Relaxed structures from a DFT study of interstitial H at the coincidence interface of B20 CoSi(001) with two sheets of graphene

They can include metastable forms and reference structures, such as a clean host or a free molecule. Learned potentials proposed many of the starting structures, and made any amorphous part.

A periodic cell (C60Co48HSi48), relaxed in r2SCAN+rVV10 with the first 46 atoms held:
157
Lattice="8.7486 0 0 0 8.7486 0 1.9064 1.4703 21.3063" pbc="T T T"
C 3.593 1.201 15.536
C 2.238 1.596 15.544
C 1.842 2.95 15.548
C 3.99 8.596 15.549
C 5.925 1.786 15.564
C 4.571 2.179 15.555
C 8.259 2.369 15.584
C 6.903 2.764 15.576
C 9.238 3.348 15.565
C 4.177 3.535 15.566
C 2.821 3.928 15.556
C 6.508 4.119 15.555
C 5.155 4.514 15.559
C 8.843 4.702 15.559
C 7.488 5.097 15.554
C 2.426 5.284 15.564
C 9.821 5.679 15.573
C 4.761 5.868 15.554
C 3.407 6.262 15.568
C 7.092 6.451 15.572
C 5.738 6.847 15.556
C 9.427 7.034 15.595
C 8.072 7.43 15.605
C 3.01 7.617 15.573
C 1.655 8.012 15.579
C 5.343 8.201 15.555
C 7.677 8.786 15.586
C 6.32 9.18 15.57
C 10.008 9.366 15.568
C 8.655 9.762 15.577
Co 3.533 2.921 18.769
Co 7.903 2.899 18.754
Si 2.714 5.113 18.761
Si 7.092 5.099 18.757
Co 3.523 7.294 18.759
Co 7.903 7.28 18.751
Si 2.715 9.491 18.763
Si 7.088 9.472 18.757
Si 5.713 2.848 19.347
Si 10.085 2.848 19.347
Si 5.711 7.226 19.334
Si 10.083 7.224 19.342
Co 4.876 5.074 19.565
Co 9.248 5.068 19.566
Co 4.873 9.445 19.571
Co 9.249 9.444 19.57
Co 3.855 0.488 0.415
Co 8.229 0.488 0.416
Si 2.975 2.716 0.362
Si 7.349 2.715 0.364
Co 3.855 4.863 0.414
Co 8.229 4.862 0.414
Si 2.975 7.089 0.364
Si 7.349 7.088 0.364
Co 1.654 1.398 1.7
Co 6.028 1.396 1.698
Si 0.786 3.543 1.747
Si 5.16 3.541 1.744
Co 1.653 5.772 1.699
Co 6.027 5.771 1.697
Si 0.787 7.917 1.747
Si 5.161 7.916 1.745
Si 3.793 1.352 2.553
Si 8.169 1.352 2.554
Co 2.925 3.587 2.601
Co 7.298 3.586 2.601
Si 3.794 5.726 2.552
Si 8.169 5.727 2.552
Co 2.925 7.963 2.603
Co 7.299 7.962 2.601
Si 1.607 0.534 3.931
Si 5.979 0.531 3.928
Co 0.737 2.673 3.88
Co 5.107 2.671 3.877
Si 1.607 4.908 3.928
Si 5.978 4.906 3.923
Co 0.737 7.048 3.879
Co 5.109 7.048 3.877
Si 2.97 2.719 4.738
Si 7.346 2.715 4.732
Si 2.975 7.094 4.737
Si 7.348 7.095 4.733
Co 3.84 0.489 4.788
Co 8.213 0.489 4.784
Co 3.837 4.863 4.783
Co 8.215 4.861 4.779
Co 6.035 5.776 6.05
Co 1.662 1.399 6.073
Co 6.034 1.397 6.064
Si 0.782 3.548 6.125
Si 5.155 3.544 6.112
Co 1.671 5.776 6.064
Si 0.79 7.923 6.115
Si 5.16 7.917 6.126
Si 3.794 1.343 6.936
Si 8.164 1.34 6.94
Co 2.915 3.578 6.94
Co 7.287 3.565 6.918
Si 3.802 5.72 6.937
Si 8.169 5.716 6.918
Co 2.929 7.947 6.941
Co 7.289 7.947 6.937
Co 0.763 2.664 8.231
Co 5.145 2.658 8.217
Co 0.781 7.038 8.198
Co 5.177 7.028 8.244
Si 5.979 4.856 8.415
Si 1.61 9.255 8.449
Si 1.625 4.883 8.467
Si 5.984 9.269 8.451
Si 2.987 2.642 9.041
Co 3.812 4.829 9.039
Co 8.172 4.799 9.012
Si 2.997 7.006 9.047
Si 7.383 6.979 9.038
Co 3.8 9.207 9.038
Co 8.172 9.17 9.045
Si 7.358 2.63 9.058
H 7.766 5.679 10.187
C 3.607 1.181 12.236
C 4.191 3.513 12.25
C 3.794 4.869 12.248
C 4.963 9.534 12.243
C 7.295 1.371 12.296
C 5.94 1.765 12.268
C 9.627 1.953 12.295
C 8.274 2.349 12.326
C 3.211 2.536 12.252
C 1.857 2.932 12.284
C 5.546 3.119 12.274
C 6.523 4.098 12.335
C 1.461 4.286 12.32
C 2.438 5.263 12.285
C 6.127 5.451 12.344
C 4.775 5.848 12.287
C 2.044 6.617 12.298
C 9.438 7.013 12.334
C 4.379 7.201 12.287
C 3.024 7.595 12.272
C 6.71 7.784 12.323
C 5.357 8.179 12.284
C 9.044 8.368 12.301
C 7.689 8.764 12.3
C 2.627 8.951 12.257
C 1.274 9.347 12.276
C 7.878 3.703 12.36
C 8.857 4.681 12.377
C 8.462 6.036 12.394
C 7.105 6.431 12.381
Si 3.522 2.019 20.862
Si 7.896 2.014 20.858
Co 2.641 4.162 20.853
Co 7.016 4.156 20.851
Si 3.523 6.394 20.858
Si 7.896 6.389 20.855
Co 2.64 8.534 20.852
Co 7.015 8.529 20.851

A periodic cell (C60Co48HSi48), relaxed in r2SCAN+rVV10 with the first 46 atoms held:
157
Lattice="8.7486 0 0 0 8.7486 0 1.9064 1.4703 21.3063" pbc="T T T"
C 3.593 1.201 15.536
C 2.238 1.596 15.544
C 1.842 2.95 15.548
C 3.99 8.596 15.549
C 5.925 1.786 15.564
C 4.571 2.179 15.555
C 8.259 2.369 15.584
C 6.903 2.764 15.576
C 9.238 3.348 15.565
C 4.177 3.535 15.566
C 2.821 3.928 15.556
C 6.508 4.119 15.555
C 5.155 4.514 15.559
C 8.843 4.702 15.559
C 7.488 5.097 15.554
C 2.426 5.284 15.564
C 9.821 5.679 15.573
C 4.761 5.868 15.554
C 3.407 6.262 15.568
C 7.092 6.451 15.572
C 5.738 6.847 15.556
C 9.427 7.034 15.595
C 8.072 7.43 15.605
C 3.01 7.617 15.573
C 1.655 8.012 15.579
C 5.343 8.201 15.555
C 7.677 8.786 15.586
C 6.32 9.18 15.57
C 10.008 9.366 15.568
C 8.655 9.762 15.577
Co 3.533 2.921 18.769
Co 7.903 2.899 18.754
Si 2.714 5.113 18.761
Si 7.092 5.099 18.757
Co 3.523 7.294 18.759
Co 7.903 7.28 18.751
Si 2.715 9.491 18.763
Si 7.088 9.472 18.757
Si 5.713 2.848 19.347
Si 10.085 2.848 19.347
Si 5.711 7.226 19.334
Si 10.083 7.224 19.342
Co 4.876 5.074 19.565
Co 9.248 5.068 19.566
Co 4.873 9.445 19.571
Co 9.249 9.444 19.57
Co 3.855 0.488 0.421
Co 8.229 0.488 0.421
Si 2.975 2.716 0.366
Si 7.35 2.715 0.367
Co 3.855 4.862 0.419
Co 8.229 4.862 0.419
Si 2.976 7.089 0.367
Si 7.35 7.089 0.368
Co 1.654 1.399 1.707
Co 6.029 1.397 1.705
Co 1.654 5.773 1.705
Co 6.029 5.771 1.704
Si 0.788 3.543 1.753
Si 5.162 3.542 1.751
Si 0.788 7.918 1.753
Si 5.162 7.916 1.751
Si 3.795 1.354 2.561
Si 8.17 1.353 2.561
Co 2.926 3.588 2.61
Co 7.301 3.587 2.61
Si 3.795 5.728 2.559
Si 8.171 5.728 2.56
Co 2.926 7.963 2.61
Co 7.3 7.962 2.61
Si 1.609 0.536 3.941
Si 5.981 0.534 3.937
Co 0.739 2.673 3.891
Co 5.111 2.674 3.889
Si 1.608 4.908 3.937
Si 5.983 4.908 3.935
Co 0.74 7.049 3.89
Co 5.112 7.048 3.888
Si 7.348 2.717 4.744
Si 2.975 7.096 4.747
Si 7.35 7.093 4.744
Co 3.841 0.492 4.794
Co 8.215 0.489 4.794
Si 2.971 2.72 4.751
Co 3.841 4.865 4.791
Co 8.217 4.861 4.791
Co 1.655 1.402 6.087
Co 6.038 1.399 6.077
Si 0.78 3.544 6.142
Si 5.159 3.549 6.127
Co 1.666 5.778 6.076
Co 6.042 5.773 6.073
Si 0.788 7.925 6.135
Si 5.16 7.921 6.132
Si 3.792 1.345 6.942
Si 8.175 1.339 6.945
Co 7.293 3.568 6.944
Si 3.812 5.723 6.934
Si 8.175 5.713 6.936
Co 7.292 7.939 6.946
Co 2.912 3.582 6.955
Co 2.923 7.95 6.956
Co 5.146 2.662 8.224
Co 0.77 7.042 8.24
Co 5.159 7.028 8.242
Co 0.777 2.663 8.283
Si 1.67 4.956 8.425
Si 5.981 9.247 8.447
Si 6.011 4.878 8.47
Si 1.616 9.255 8.479
Si 7.315 2.598 9.026
Co 3.821 4.837 9.042
Co 8.225 4.79 9.036
Si 7.367 6.987 9.045
Co 3.81 9.209 9.046
Co 8.168 9.197 9.041
Si 3.014 2.639 9.054
Si 3.007 7.024 9.068
H 9.39 3.75 9.536
C 3.558 1.146 12.245
C 4.142 3.478 12.243
C 3.745 4.834 12.229
C 2.389 5.229 12.247
C 4.913 9.499 12.24
C 7.245 1.336 12.267
C 5.891 1.73 12.254
C 9.578 1.919 12.268
C 8.224 2.314 12.28
C 3.162 2.501 12.252
C 1.808 2.897 12.258
C 5.495 3.084 12.255
C 7.827 3.668 12.274
C 6.472 4.063 12.272
C 1.412 4.251 12.259
C 8.806 4.647 12.265
C 6.078 5.417 12.271
C 4.725 5.813 12.254
C 8.411 6.002 12.274
C 7.056 6.396 12.278
C 1.994 6.583 12.262
C 9.389 6.979 12.268
C 4.329 7.166 12.27
C 2.974 7.561 12.266
C 6.66 7.75 12.266
C 5.307 8.144 12.26
C 8.995 8.334 12.26
C 7.64 8.729 12.257
C 2.578 8.916 12.26
C 1.225 9.313 12.263
Si 3.523 2.019 20.865
Si 7.896 2.014 20.861
Co 2.641 4.162 20.856
Co 7.016 4.157 20.854
Si 3.523 6.394 20.86
Si 7.896 6.39 20.858
Co 2.64 8.535 20.855
Co 7.016 8.529 20.854

A periodic cell (C60Co48HSi48), relaxed in r2SCAN+rVV10 with the first 46 atoms held:
157
Lattice="8.7486 0 0 0 8.7486 0 1.9064 1.4703 21.3063" pbc="T T T"
C 3.593 1.201 15.536
C 2.238 1.596 15.544
C 1.842 2.95 15.548
C 3.99 8.596 15.549
C 5.925 1.786 15.564
C 4.571 2.179 15.555
C 8.259 2.369 15.584
C 6.903 2.764 15.576
C 9.238 3.348 15.565
C 4.177 3.535 15.566
C 2.821 3.928 15.556
C 6.508 4.119 15.555
C 5.155 4.514 15.559
C 8.843 4.702 15.559
C 7.488 5.097 15.554
C 2.426 5.284 15.564
C 9.821 5.679 15.573
C 4.761 5.868 15.554
C 3.407 6.262 15.568
C 7.092 6.451 15.572
C 5.738 6.847 15.556
C 9.427 7.034 15.595
C 8.072 7.43 15.605
C 3.01 7.617 15.573
C 1.655 8.012 15.579
C 5.343 8.201 15.555
C 7.677 8.786 15.586
C 6.32 9.18 15.57
C 10.008 9.366 15.568
C 8.655 9.762 15.577
Co 3.533 2.921 18.769
Co 7.903 2.899 18.754
Si 2.714 5.113 18.761
Si 7.092 5.099 18.757
Co 3.523 7.294 18.759
Co 7.903 7.28 18.751
Si 2.715 9.491 18.763
Si 7.088 9.472 18.757
Si 5.713 2.848 19.347
Si 10.085 2.848 19.347
Si 5.711 7.226 19.334
Si 10.083 7.224 19.342
Co 4.876 5.074 19.565
Co 9.248 5.068 19.566
Co 4.873 9.445 19.571
Co 9.249 9.444 19.57
Co 3.857 0.488 0.42
Co 8.231 0.488 0.421
Si 2.977 2.717 0.365
Si 7.351 2.716 0.367
Co 3.857 4.863 0.419
Co 8.231 4.863 0.419
Si 2.977 7.09 0.367
Si 7.351 7.089 0.367
Co 1.657 1.4 1.706
Co 6.032 1.398 1.705
Co 1.657 5.773 1.706
Co 6.031 5.772 1.704
Si 0.791 3.545 1.752
Si 5.165 3.543 1.751
Si 0.791 7.918 1.752
Si 5.164 7.916 1.751
Si 3.798 1.355 2.559
Si 8.174 1.355 2.56
Co 2.929 3.59 2.609
Co 7.303 3.589 2.609
Si 3.798 5.729 2.56
Si 8.173 5.728 2.56
Co 2.929 7.963 2.61
Co 7.304 7.962 2.609
Si 1.612 0.535 3.936
Si 5.986 0.535 3.934
Co 0.744 2.677 3.889
Co 5.116 2.675 3.888
Si 1.613 4.912 3.941
Si 5.985 4.909 3.937
Co 0.743 7.048 3.89
Co 5.114 7.048 3.888
Si 2.979 2.724 4.746
Si 7.354 2.72 4.743
Si 7.352 7.092 4.743
Co 3.845 0.492 4.79
Co 8.221 0.488 4.79
Co 3.845 4.868 4.795
Co 8.22 4.865 4.795
Si 2.976 7.095 4.751
Co 1.67 1.405 6.074
Co 6.046 1.4 6.071
Si 5.166 3.549 6.132
Si 0.793 3.553 6.134
Co 1.661 5.779 6.087
Co 6.045 5.774 6.078
Si 0.785 7.919 6.141
Si 5.163 7.923 6.126
Si 8.178 1.341 6.933
Si 3.816 1.353 6.929
Co 7.298 3.57 6.946
Si 3.798 5.717 6.946
Si 8.183 5.716 6.946
Co 7.298 7.94 6.942
Co 2.928 3.579 6.955
Co 2.918 7.956 6.955
Co 0.776 2.666 8.236
Co 5.167 2.656 8.241
Co 5.15 7.035 8.224
Co 0.785 7.045 8.285
Si 1.673 0.582 8.419
Si 1.627 4.883 8.484
Si 5.991 4.872 8.461
Si 6.014 9.256 8.458
Si 7.377 2.62 9.042
Co 8.186 4.827 9.041
Si 7.319 6.969 9.027
Co 3.828 9.216 9.028
Co 8.22 9.164 9.027
Si 3.013 2.648 9.064
Co 3.816 4.831 9.059
Si 3.021 7.014 9.057
H 9.403 8.142 9.532
C 4.106 3.428 12.236
C 1.377 4.201 12.24
C 8.771 4.597 12.242
C 3.709 4.784 12.218
C 2.353 5.179 12.235
C 4.689 5.764 12.247
C 4.877 9.449 12.248
C 3.522 1.096 12.252
C 7.209 1.286 12.283
C 5.855 1.68 12.261
C 9.542 1.869 12.277
C 8.188 2.264 12.286
C 3.126 2.451 12.251
C 1.772 2.847 12.252
C 5.459 3.034 12.253
C 7.791 3.618 12.264
C 6.436 4.013 12.263
C 6.042 5.367 12.263
C 8.375 5.952 12.26
C 7.02 6.346 12.273
C 1.959 6.533 12.261
C 9.354 6.93 12.274
C 4.294 7.117 12.27
C 2.939 7.511 12.271
C 6.625 7.7 12.275
C 5.271 8.094 12.267
C 8.959 8.284 12.287
C 7.604 8.68 12.28
C 2.542 8.867 12.272
C 1.189 9.263 12.284
Si 3.524 2.019 20.864
Si 7.897 2.015 20.861
Co 2.642 4.162 20.856
Co 7.018 4.157 20.854
Si 3.525 6.395 20.861
Si 7.898 6.39 20.858
Co 2.641 8.535 20.855
Co 7.017 8.529 20.853

A periodic cell (C60Co48HSi48), relaxed in r2SCAN+rVV10 with the first 46 atoms held:
157
Lattice="8.7486 0 0 0 8.7486 0 1.9064 1.4703 21.3063" pbc="T T T"
C 3.593 1.201 15.536
C 2.238 1.596 15.544
C 1.842 2.95 15.548
C 3.99 8.596 15.549
C 5.925 1.786 15.564
C 4.571 2.179 15.555
C 8.259 2.369 15.584
C 6.903 2.764 15.576
C 9.238 3.348 15.565
C 4.177 3.535 15.566
C 2.821 3.928 15.556
C 6.508 4.119 15.555
C 5.155 4.514 15.559
C 8.843 4.702 15.559
C 7.488 5.097 15.554
C 2.426 5.284 15.564
C 9.821 5.679 15.573
C 4.761 5.868 15.554
C 3.407 6.262 15.568
C 7.092 6.451 15.572
C 5.738 6.847 15.556
C 9.427 7.034 15.595
C 8.072 7.43 15.605
C 3.01 7.617 15.573
C 1.655 8.012 15.579
C 5.343 8.201 15.555
C 7.677 8.786 15.586
C 6.32 9.18 15.57
C 10.008 9.366 15.568
C 8.655 9.762 15.577
Co 3.533 2.921 18.769
Co 7.903 2.899 18.754
Si 2.714 5.113 18.761
Si 7.092 5.099 18.757
Co 3.523 7.294 18.759
Co 7.903 7.28 18.751
Si 2.715 9.491 18.763
Si 7.088 9.472 18.757
Si 5.713 2.848 19.347
Si 10.085 2.848 19.347
Si 5.711 7.226 19.334
Si 10.083 7.224 19.342
Co 4.876 5.074 19.565
Co 9.248 5.068 19.566
Co 4.873 9.445 19.571
Co 9.249 9.444 19.57
Co 3.855 0.488 0.416
Co 8.229 0.488 0.416
Si 2.976 2.716 0.362
Si 7.35 2.715 0.364
Co 3.856 4.863 0.414
Co 8.229 4.863 0.415
Si 2.976 7.088 0.364
Si 7.349 7.088 0.365
Co 1.654 1.399 1.7
Co 6.029 1.397 1.699
Si 0.788 3.544 1.747
Si 5.162 3.542 1.745
Co 1.654 5.772 1.7
Co 6.029 5.771 1.699
Si 0.787 7.916 1.747
Si 5.162 7.916 1.746
Si 3.795 1.354 2.552
Si 8.17 1.353 2.554
Co 2.926 3.589 2.602
Co 7.3 3.588 2.603
Si 3.795 5.727 2.554
Si 8.169 5.727 2.555
Co 2.925 7.961 2.602
Co 7.3 7.961 2.603
Si 1.606 0.532 3.927
Si 5.983 0.533 3.927
Co 0.737 2.676 3.879
Co 5.112 2.675 3.879
Si 1.607 4.909 3.932
Si 5.982 4.908 3.93
Co 0.736 7.045 3.881
Co 5.111 7.047 3.881
Si 2.972 2.721 4.735
Si 7.35 2.72 4.737
Si 2.973 7.092 4.737
Si 7.347 7.092 4.74
Co 3.841 0.488 4.777
Co 8.215 0.486 4.783
Co 3.838 4.864 4.785
Co 8.217 4.863 4.789
Co 1.662 1.401 6.056
Co 6.046 1.401 6.061
Si 0.787 3.546 6.127
Si 5.167 3.551 6.114
Co 1.667 5.776 6.074
Co 6.04 5.77 6.066
Si 0.783 7.918 6.124
Si 5.158 7.923 6.124
Si 3.805 1.35 6.905
Si 8.176 1.34 6.931
Co 2.915 3.573 6.946
Co 7.301 3.573 6.939
Si 3.792 5.709 6.941
Si 8.17 5.714 6.941
Co 7.289 7.945 6.939
Co 2.917 7.952 6.939
Co 0.782 2.65 8.231
Co 5.148 2.672 8.196
Co 0.775 7.029 8.231
Co 5.139 7.015 8.214
Si 1.618 9.25 8.446
Si 1.616 4.878 8.468
Si 5.994 4.878 8.458
Si 6 9.257 8.488
Si 3.004 2.608 9.047
Si 7.364 2.619 9.04
Co 8.184 4.814 9.041
Si 7.361 7 9.046
Co 3.851 9.17 8.989
Co 8.179 9.19 9.027
Co 3.805 4.806 9.056
Si 2.991 7.006 9.059
H 4.858 9.33 10.07
C 1.45 4.267 12.238
C 8.844 4.663 12.236
C 3.783 4.849 12.228
C 2.427 5.245 12.232
C 7.282 1.351 12.326
C 5.927 1.746 12.344
C 9.615 1.934 12.292
C 8.261 2.329 12.298
C 3.2 2.516 12.31
C 1.845 2.912 12.273
C 5.532 3.1 12.299
C 4.179 3.494 12.273
C 7.864 3.683 12.269
C 6.509 4.079 12.279
C 6.115 5.433 12.282
C 4.762 5.83 12.269
C 8.448 6.019 12.258
C 7.093 6.412 12.293
C 2.032 6.601 12.259
C 9.427 6.996 12.266
C 4.367 7.183 12.324
C 3.012 7.579 12.309
C 6.698 7.766 12.328
C 9.032 8.35 12.285
C 7.677 8.745 12.312
C 2.616 8.934 12.334
C 1.263 9.329 12.302
C 3.594 1.163 12.365
C 5.344 8.161 12.365
C 4.949 9.516 12.379
Si 3.522 2.019 20.862
Si 7.896 2.014 20.858
Co 2.641 4.162 20.853
Co 7.017 4.157 20.852
Si 3.523 6.394 20.858
Si 7.896 6.39 20.855
Co 2.64 8.534 20.853
Co 7.016 8.529 20.851

A periodic cell (C60Co48HSi48), relaxed in r2SCAN+rVV10 with the first 46 atoms held:
157
Lattice="8.7486 0 0 0 8.7486 0 1.9064 1.4703 21.3063" pbc="T T T"
C 3.593 1.201 15.536
C 2.238 1.596 15.544
C 1.842 2.95 15.548
C 3.99 8.596 15.549
C 5.925 1.786 15.564
C 4.571 2.179 15.555
C 8.259 2.369 15.584
C 6.903 2.764 15.576
C 9.238 3.348 15.565
C 4.177 3.535 15.566
C 2.821 3.928 15.556
C 6.508 4.119 15.555
C 5.155 4.514 15.559
C 8.843 4.702 15.559
C 7.488 5.097 15.554
C 2.426 5.284 15.564
C 9.821 5.679 15.573
C 4.761 5.868 15.554
C 3.407 6.262 15.568
C 7.092 6.451 15.572
C 5.738 6.847 15.556
C 9.427 7.034 15.595
C 8.072 7.43 15.605
C 3.01 7.617 15.573
C 1.655 8.012 15.579
C 5.343 8.201 15.555
C 7.677 8.786 15.586
C 6.32 9.18 15.57
C 10.008 9.366 15.568
C 8.655 9.762 15.577
Co 3.533 2.921 18.769
Co 7.903 2.899 18.754
Si 2.714 5.113 18.761
Si 7.092 5.099 18.757
Co 3.523 7.294 18.759
Co 7.903 7.28 18.751
Si 2.715 9.491 18.763
Si 7.088 9.472 18.757
Si 5.713 2.848 19.347
Si 10.085 2.848 19.347
Si 5.711 7.226 19.334
Si 10.083 7.224 19.342
Co 4.876 5.074 19.565
Co 9.248 5.068 19.566
Co 4.873 9.445 19.571
Co 9.249 9.444 19.57
Co 3.857 0.489 0.415
Co 8.23 0.489 0.415
Si 2.977 2.718 0.362
Si 7.351 2.717 0.363
Co 3.857 4.864 0.414
Co 8.23 4.864 0.414
Si 2.977 7.09 0.364
Si 7.351 7.089 0.364
Co 1.657 1.401 1.699
Co 6.03 1.399 1.697
Si 0.79 3.546 1.745
Si 5.164 3.544 1.744
Co 1.656 5.774 1.7
Co 6.03 5.772 1.698
Si 0.79 7.919 1.746
Si 5.163 7.917 1.744
Si 3.798 1.355 2.552
Si 8.172 1.356 2.551
Co 2.928 3.591 2.602
Co 7.302 3.591 2.601
Si 3.798 5.729 2.553
Si 8.171 5.729 2.553
Co 2.928 7.963 2.601
Co 7.301 7.963 2.6
Si 1.612 0.536 3.925
Si 5.982 0.535 3.924
Co 0.741 2.678 3.878
Co 5.114 2.678 3.877
Si 1.611 4.912 3.93
Si 5.983 4.911 3.93
Co 0.74 7.049 3.879
Co 5.113 7.047 3.877
Si 2.981 2.724 4.735
Si 7.35 2.724 4.732
Si 2.976 7.096 4.738
Si 7.351 7.094 4.734
Co 3.845 0.491 4.782
Co 8.219 0.489 4.772
Co 3.846 4.867 4.79
Co 8.215 4.867 4.784
Co 1.679 1.404 6.057
Co 6.039 1.405 6.052
Si 5.164 3.548 6.127
Si 0.797 3.554 6.11
Co 1.671 5.775 6.068
Co 6.044 5.782 6.071
Si 0.788 7.926 6.122
Si 5.162 7.923 6.12
Si 3.807 1.348 6.934
Si 8.184 1.349 6.896
Co 2.932 3.58 6.939
Co 7.291 3.575 6.94
Si 3.8 5.719 6.944
Si 8.168 5.712 6.943
Co 2.923 7.951 6.936
Co 7.293 7.951 6.935
Co 0.785 2.67 8.188
Co 5.165 2.66 8.239
Co 0.77 7.024 8.214
Co 5.152 7.035 8.227
Si 1.621 4.879 8.455
Si 5.99 4.891 8.467
Si 5.993 9.249 8.458
Si 1.627 9.253 8.466
Si 2.991 2.631 9.043
Si 7.391 2.585 9.027
Co 8.183 4.79 9.05
Si 2.989 7.018 9.045
Co 3.809 9.208 9.031
Co 8.208 9.166 8.983
Co 3.804 4.829 9.057
Si 7.375 7.01 9.07
H 8.754 0.828 10.263
C 4.123 3.452 12.238
C 3.726 4.809 12.213
C 2.37 5.204 12.242
C 4.707 5.788 12.248
C 3.538 1.12 12.284
C 5.873 1.704 12.312
C 3.143 2.475 12.27
C 1.788 2.87 12.283
C 5.477 3.058 12.272
C 7.808 3.641 12.295
C 6.453 4.038 12.279
C 1.393 4.225 12.257
C 8.788 4.621 12.264
C 6.059 5.392 12.271
C 8.393 5.977 12.299
C 7.037 6.371 12.31
C 1.975 6.558 12.293
C 9.37 6.955 12.338
C 4.311 7.141 12.285
C 2.956 7.536 12.303
C 6.643 7.726 12.343
C 5.289 8.119 12.307
C 2.559 8.891 12.325
C 4.894 9.473 12.288
C 7.226 1.309 12.381
C 9.559 1.893 12.354
C 8.204 2.288 12.361
C 8.975 8.307 12.401
C 7.621 8.703 12.401
C 1.206 9.286 12.379
Si 3.524 2.02 20.861
Si 7.897 2.015 20.858
Co 2.642 4.163 20.853
Co 7.017 4.157 20.851
Si 3.524 6.395 20.858
Si 7.897 6.391 20.855
Co 2.641 8.535 20.852
Co 7.016 8.53 20.85

A periodic cell (C60Co48HSi48), relaxed in r2SCAN+rVV10 with the first 46 atoms held:
157
Lattice="8.7486 0 0 0 8.7486 0 1.9064 1.4703 21.3063" pbc="T T T"
C 3.593 1.201 15.536
C 2.238 1.596 15.544
C 1.842 2.95 15.548
C 3.99 8.596 15.549
C 5.925 1.786 15.564
C 4.571 2.179 15.555
C 8.259 2.369 15.584
C 6.903 2.764 15.576
C 9.238 3.348 15.565
C 4.177 3.535 15.566
C 2.821 3.928 15.556
C 6.508 4.119 15.555
C 5.155 4.514 15.559
C 8.843 4.702 15.559
C 7.488 5.097 15.554
C 2.426 5.284 15.564
C 9.821 5.679 15.573
C 4.761 5.868 15.554
C 3.407 6.262 15.568
C 7.092 6.451 15.572
C 5.738 6.847 15.556
C 9.427 7.034 15.595
C 8.072 7.43 15.605
C 3.01 7.617 15.573
C 1.655 8.012 15.579
C 5.343 8.201 15.555
C 7.677 8.786 15.586
C 6.32 9.18 15.57
C 10.008 9.366 15.568
C 8.655 9.762 15.577
Co 3.533 2.921 18.769
Co 7.903 2.899 18.754
Si 2.714 5.113 18.761
Si 7.092 5.099 18.757
Co 3.523 7.294 18.759
Co 7.903 7.28 18.751
Si 2.715 9.491 18.763
Si 7.088 9.472 18.757
Si 5.713 2.848 19.347
Si 10.085 2.848 19.347
Si 5.711 7.226 19.334
Si 10.083 7.224 19.342
Co 4.876 5.074 19.565
Co 9.248 5.068 19.566
Co 4.873 9.445 19.571
Co 9.249 9.444 19.57
Co 3.858 0.488 0.416
Co 8.232 0.488 0.416
Si 2.978 2.716 0.362
Si 7.353 2.715 0.364
Co 3.858 4.862 0.414
Co 8.232 4.862 0.415
Si 2.979 7.088 0.364
Si 7.352 7.088 0.364
Co 1.659 1.398 1.7
Co 6.033 1.397 1.698
Si 0.792 3.543 1.746
Si 5.166 3.542 1.745
Co 1.659 5.771 1.7
Co 6.033 5.77 1.698
Si 0.792 7.916 1.747
Si 5.166 7.915 1.745
Si 3.8 1.353 2.553
Si 8.174 1.352 2.554
Co 2.931 3.588 2.602
Co 7.305 3.587 2.601
Si 3.801 5.726 2.553
Si 8.174 5.726 2.554
Co 2.931 7.96 2.601
Co 7.304 7.96 2.603
Si 1.614 0.533 3.927
Si 5.987 0.532 3.925
Co 0.743 2.674 3.879
Co 5.117 2.675 3.878
Si 1.614 4.907 3.929
Si 5.988 4.907 3.93
Co 0.744 7.045 3.879
Co 5.119 7.045 3.878
Si 2.981 2.72 4.737
Si 7.355 2.72 4.736
Si 2.981 7.091 4.735
Si 7.355 7.091 4.739
Co 3.848 0.488 4.779
Co 8.221 0.485 4.781
Co 3.849 4.864 4.786
Co 8.222 4.859 4.783
Co 1.674 1.398 6.06
Co 6.041 1.404 6.056
Si 0.794 3.543 6.122
Si 5.169 3.55 6.123
Co 1.677 5.77 6.066
Co 6.052 5.769 6.071
Si 0.795 7.92 6.118
Si 5.169 7.916 6.115
Si 3.804 1.345 6.924
Si 8.178 1.341 6.919
Co 2.926 3.575 6.941
Co 7.301 3.568 6.947
Si 3.811 5.714 6.943
Si 8.188 5.706 6.93
Co 2.932 7.944 6.934
Co 7.302 7.944 6.943
Co 0.777 2.651 8.222
Co 5.156 2.667 8.225
Co 0.791 7.035 8.21
Co 5.172 7.039 8.226
Si 1.627 9.257 8.434
Si 5.99 9.28 8.4
Si 1.627 4.882 8.452
Si 5.998 4.878 8.469
Si 2.998 2.627 9.037
Co 8.198 4.818 9.037
Si 3.009 7.008 9.037
Si 7.384 6.986 9.049
Co 3.815 9.202 9.017
Co 8.19 9.2 9.049
Si 7.378 2.621 9.06
Co 3.811 4.824 9.051
H 7.527 8.244 10.138
C 3.118 2.509 12.245
C 1.762 2.904 12.246
C 4.098 3.486 12.231
C 1.368 4.259 12.234
C 3.701 4.842 12.208
C 2.345 5.237 12.227
C 3.514 1.153 12.266
C 5.847 1.738 12.324
C 9.533 1.926 12.304
C 8.179 2.321 12.335
C 5.451 3.091 12.274
C 7.783 3.675 12.287
C 6.428 4.072 12.284
C 8.762 4.655 12.254
C 6.034 5.426 12.289
C 4.681 5.822 12.26
C 8.367 6.011 12.305
C 7.011 6.405 12.338
C 1.95 6.592 12.272
C 9.345 6.989 12.324
C 4.286 7.175 12.294
C 2.93 7.569 12.284
C 5.263 8.153 12.334
C 2.534 8.924 12.289
C 1.18 9.32 12.324
C 4.869 9.507 12.301
C 7.2 1.343 12.385
C 6.617 7.759 12.387
C 8.95 8.342 12.377
C 7.596 8.738 12.421
Si 3.525 2.019 20.862
Si 7.898 2.014 20.858
Co 2.643 4.162 20.853
Co 7.019 4.156 20.851
Si 3.525 6.394 20.858
Si 7.899 6.39 20.855
Co 2.642 8.534 20.852
Co 7.018 8.529 20.851
